Relaxed crystal structures

Ti9SnO20 (C2/m), relaxed in r2SCAN:
{"group": "C2/m", "cell": {"a": 13.591, "b": 6.521, "c": 7.188, "beta": 94.26}, "sites": [["Ti", "2a", 0, 0, 0], ["Ti", "4i", 0.2007, 0, 0.189], ["Ti", "4i", 0.2067, 0, 0.6928], ["Ti", "4i", 0.4005, 0, 0.4037], ["Ti", "4i", 0.3999, 0, 0.906], ["Sn", "2c", 0, 0, 0.5], ["O", "4g", 0, 0.3058, 0], ["O", "4i", 0.0625, 0, 0.2503], ["O", "4i", 0.139, 0, 0.9441], ["O", "4i", 0.2603, 0, 0.4545], ["O", "4i", 0.3383, 0, 0.1401], ["O", "4i", 0.4611, 0, 0.6543], ["O", "8j", 0.1054, 0.201, 0.6063], ["O", "8j", 0.1989, 0.3051, 0.1995]]}

Sr2SnO4 (Cmce), relaxed in r2SCAN:
{"group": "Cmce", "cell": {"a": 5.719, "b": 12.534, "c": 5.806}, "sites": [["Sr", "8f", 0, 0.1469, 0.4873], ["Sn", "4a", 0, 0, 0], ["O", "8e", 0.25, 0.4834, 0.25], ["O", "8f", 0, 0.1628, 0.0466]]}

Sr3Sn2O7 (Cmcm), relaxed in r2SCAN:
{"group": "Cmcm", "cell": {"a": 20.539, "b": 5.798, "c": 5.722}, "sites": [["Sr", "4c", 0, 0.2468, 0.25], ["Sr", "8g", 0.1868, 0.2387, 0.25], ["Sn", "8g", 0.0985, 0.7489, 0.25], ["O", "4c", 0, 0.6836, 0.25], ["O", "8e", 0.0843, 0, 0], ["O", "8e", 0.3898, 0, 0], ["O", "8g", 0.197, 0.8036, 0.25]]}

SrSnO3 (I4/mcm), relaxed in r2SCAN:
{"group": "I4/mcm", "cell": {"a": 5.675, "c": 8.225}, "sites": [["Sr", "4b", 0, 0.5, 0.25], ["Sn", "4c", 0, 0, 0], ["O", "4a", 0, 0, 0.25], ["O", "8h", 0.1979, 0.6979, 0]]}
